Relaxed surfaces of Ba3S20Al12 (Pm)

Miller indices refer to the conventional cell with roughly a = 5.9 Å, b = 14.8 Å, c = 18.6 Å, beta = 90.1°. A slab's termination, or an adsorbate's site, needn't be the most stable one. Unless it was free, the lattice is the bulk crystal's, which may come from another functional.

A (100) slab (48 Al, 12 Ba and 80 S atoms), relaxed in r2SCAN with the first 34 atoms held:
140
Lattice="14.7827 0 0 0 18.5989 0 0 0 27.6309" pbc="T T F"
S 5.586 1.311 13.849
S 9.196 1.311 13.849
S 3.392 4.213 13.814
S 11.391 4.213 13.814
S 3.405 10.352 13.817
S 11.378 10.352 13.817
S 3.69 16.531 13.846
S 11.093 16.531 13.846
S 5.588 7.456 13.856
S 9.195 7.456 13.856
S 5.625 13.566 13.877
S 9.158 13.566 13.877
S 0 16.399 13.869
S 1.659 1.105 13.994
S 13.124 1.105 13.994
Ba 7.391 4.126 13.987
S 1.614 7.318 13.988
S 13.168 7.318 13.988
Ba 7.391 10.282 14.002
S 1.675 13.459 13.957
S 13.107 13.459 13.957
Ba 7.391 16.426 14.005
Al 3.605 2.046 14.483
Al 11.178 2.046 14.483
Al 1.337 5.111 14.51
Al 13.446 5.111 14.51
Al 3.59 8.176 14.478
Al 11.193 8.176 14.478
Al 1.348 11.274 14.512
Al 13.435 11.274 14.512
Al 3.633 14.304 14.49
Al 11.15 14.304 14.49
Al 1.756 17.536 14.582
Al 13.026 17.536 14.582
S 2.253 6.521 7.199
S 12.653 12.867 7.235
S 0.073 16.518 7.422
S 9.526 8.129 7.481
S 13.079 1.1 7.628
S 5.522 1.769 7.562
S 1.644 13.412 7.78
S 11.113 16.385 7.819
S 3.414 10.105 7.888
S 9.208 1.361 7.99
S 9.039 13.455 8.043
S 5.559 13.575 7.994
S 1.69 1.257 8.07
S 11.319 4.353 8.11
S 5.785 7.298 8.105
S 3.728 16.62 8.057
S 13.321 7.577 8.26
Al 3.612 7.84 8.315
Al 11.175 14.106 8.268
Al 13.126 17.562 8.268
Al 11.293 2.047 8.409
Ba 7.293 4.064 8.423
Ba 7.518 10.184 8.399
Al 3.503 14.333 8.426
Ba 7.359 16.35 8.412
Al 1.108 5.213 8.513
Al 1.471 11.305 8.513
Al 13.693 11.403 8.487
Al 1.642 17.628 8.464
Al 3.739 1.68 8.647
Al 13.355 5.322 8.721
Al 11.222 7.995 8.685
Al 11.049 16.557 10.142
Al 9.155 1.023 10.22
Al 3.688 10.29 10.211
Al 5.632 13.352 10.243
Al 9.143 13.354 10.307
Al 5.665 7.153 10.367
Al 3.749 16.631 10.399
Al 11.111 4.272 10.461
S 1.678 4.778 10.638
S 11.214 14.314 10.615
S 13.053 17.378 10.551
S 3.56 8.03 10.652
S 13.104 11.079 10.655
S 1.699 17.372 10.743
S 11.173 2.008 10.755
S 1.72 11.092 10.775
S 5.61 11.206 10.849
S 3.642 14.388 10.782
S 9.147 17.47 10.832
S 3.698 1.969 10.924
S 7.435 2.194 11.014
S 5.63 5.019 11.014
S 13.135 4.964 10.964
S 9.108 5.095 10.984
S 11.128 8.187 10.962
S 9.177 11.229 10.984
S 7.38 14.506 11.025
S 5.718 17.475 11.01
S 7.378 8.402 11.051
Ba 14.71 1.671 11.217
Ba 0.102 14.458 11.315
Ba 14.746 8.165 11.442
Al 3.622 4.213 11.539
Al 11.173 10.438 11.541
Al 5.655 1.018 11.568
Al 9.163 7.219 11.582
Al 9.063 1.074 16.13
Al 11.065 4.335 16.205
Al 5.641 7.19 16.195
Al 3.734 10.512 16.182
Al 9.117 13.291 16.222
Al 5.787 13.383 16.154
Al 3.863 16.616 16.286
Al 10.912 16.64 16.272
Al 5.708 1.003 16.39
Al 9.047 7.204 16.388
Ba 14.726 14.411 16.506
S 3.744 2.001 16.705
S 1.7 5.069 16.712
S 9.047 5.053 16.691
S 11.034 8.161 16.697
S 13.15 11.238 16.715
S 5.712 11.269 16.741
S 11.027 2.103 16.755
S 13.082 4.978 16.801
S 3.707 8.289 16.755
S 1.715 11.199 16.771
S 3.781 14.4 16.773
S 11.066 14.42 16.775
S 1.841 17.324 16.818
S 12.945 17.322 16.809
S 5.798 17.462 16.795
S 9.03 17.569 16.808
S 7.38 2.254 16.913
S 5.547 5.094 16.851
S 7.347 8.41 16.903
S 9.285 11.216 16.911
S 7.457 14.538 16.95
Ba 14.158 8.384 17.589
Al 3.609 4.298 17.663
Al 11.245 10.418 17.682
Ba 0.657 2.444 17.774
S 2.805 3.575 19.518
S 12.117 9.628 19.471

A (001) slab (24 Al, 6 Ba and 40 S atoms), relaxed in r2SCAN with the first 29 atoms held:
70
Lattice="5.9135 0 0 0 14.7827 0 0 0 32.5556" pbc="T T F"
Al 3.457 3.605 12.145
Al 3.457 11.178 12.145
S 5.757 3.658 12.155
S 5.757 11.124 12.155
S 5.813 7.391 12.321
Ba 2.963 7.391 14.226
S 2.79 3.392 14.313
S 2.79 11.391 14.313
Al 0.498 3.62 14.356
Al 0.498 11.163 14.356
S 5.756 1.606 14.982
S 5.756 13.177 14.982
Al 3.487 1.337 15.21
S 0.022 5.612 15.205
S 0.022 9.171 15.205
Al 3.487 13.446 15.21
S 2.968 1.614 17.417
Al 0.602 5.594 17.359
Al 0.602 9.189 17.359
S 2.968 13.168 17.417
S 2.836 5.588 17.555
S 2.836 9.195 17.555
Ba 0.12 0 18.114
Al 3.458 3.59 18.275
S 5.763 3.646 18.313
S 5.763 11.137 18.313
Al 3.458 11.193 18.275
S 5.822 7.391 18.473
Ba 2.984 7.391 20.382
S 2.88 0 7.806
S 2.933 3.775 7.898
S 2.933 11.007 7.898
Al 0.896 3.641 8.589
Al 0.896 11.142 8.589
S 5.849 1.747 8.833
Al 3.601 1.801 8.846
Al 3.601 12.982 8.846
S 5.849 13.035 8.833
Ba 3.198 7.391 8.872
S 0.127 5.684 9.024
S 0.127 9.099 9.024
S 2.982 1.731 11.076
S 2.982 13.052 11.076
Al 0.575 5.602 11.233
Al 0.575 9.181 11.233
S 2.813 5.622 11.477
S 2.813 9.16 11.477
Ba 0.188 0 11.695
S 2.769 3.376 20.437
S 2.769 11.406 20.437
Al 0.482 3.671 20.539
Al 0.482 11.111 20.539
S 5.718 1.603 21.037
S 5.718 13.18 21.037
Al 3.443 1.333 21.33
Al 3.443 13.45 21.33
S 5.899 5.611 21.394
S 5.899 9.172 21.394
S 2.886 5.631 23.484
S 2.886 9.152 23.484
S 3.041 1.663 23.56
Al 0.645 5.59 23.623
Al 0.645 9.193 23.623
S 3.041 13.12 23.56
Ba 0.172 0 23.798
Al 3.818 3.733 23.806
Al 3.818 11.05 23.806
S 5.856 3.606 24.527
S 5.856 11.177 24.527
S 5.848 7.391 24.665

A (010) slab (24 Al, 6 Ba and 40 S atoms), relaxed in r2SCAN with the first 24 atoms held:
70
Lattice="5.9135 0 0 -0.0187 18.5989 0 0 0 28.8643" pbc="T T F"
S 2.762 8.256 11.886
S 2.752 14.394 11.9
Al 3.534 1.072 13.535
S 5.771 1.21 13.545
S 2.905 5.149 13.616
S 2.929 17.503 13.632
S 5.729 7.53 13.68
S 2.93 11.29 13.677
S 5.719 13.725 13.686
Al 3.458 7.334 13.943
Al 3.45 13.498 13.955
S 2.82 2.208 15.291
Ba 0.029 4.232 15.291
Ba 0.082 10.593 15.291
Ba 0.083 16.827 15.291
Al 3.458 7.334 16.639
Al 3.45 13.498 16.628
S 5.729 7.53 16.902
S 2.93 11.29 16.906
S 5.719 13.725 16.897
Al 3.534 1.072 17.048
S 5.771 1.21 17.038
S 2.905 5.149 16.967
S 2.929 17.503 16.95
S 0.088 3.907 7.728
S 0.015 16.216 7.723
S 0.041 10.071 7.759
Ba 3.219 2.343 8.359
Ba 3.164 14.599 8.445
Ba 3.167 8.451 8.476
Al 0.553 5.022 9.515
Al 0.527 11.177 9.541
Al 0.502 17.338 9.494
S 5.907 0.941 9.577
S 2.837 5.127 9.694
S 0.006 7.203 9.691
S 0.008 13.372 9.681
S 2.782 17.387 9.748
S 2.811 11.252 9.757
Al 0.455 1.896 11.522
S 2.771 2.097 11.612
S 5.748 4.1 11.552
S 5.741 10.326 11.604
Al 0.443 14.291 11.648
S 5.725 16.49 11.573
Al 3.461 4.326 11.661
Al 0.456 8.124 11.66
Al 3.451 10.447 11.715
Al 3.438 16.577 11.692
S 2.764 8.252 18.657
S 2.753 14.388 18.651
S 5.728 10.449 18.846
S 5.737 4.198 18.918
Al 3.417 4.275 18.94
Al 0.486 8.259 18.874
Al 3.41 10.415 18.893
Al 0.472 14.403 18.895
Al 3.4 16.544 18.911
S 5.714 16.588 18.876
Al 0.513 2.016 19.009
S 2.803 2.055 18.962
Al 0.859 5.569 20.381
Al 0.853 11.708 20.39
Al 0.826 17.861 20.42
S 5.769 7.404 20.815
S 5.793 13.556 20.848
S 5.788 1.1 20.921
S 2.812 11.052 20.929
S 2.791 17.191 20.935
S 2.822 4.964 20.959
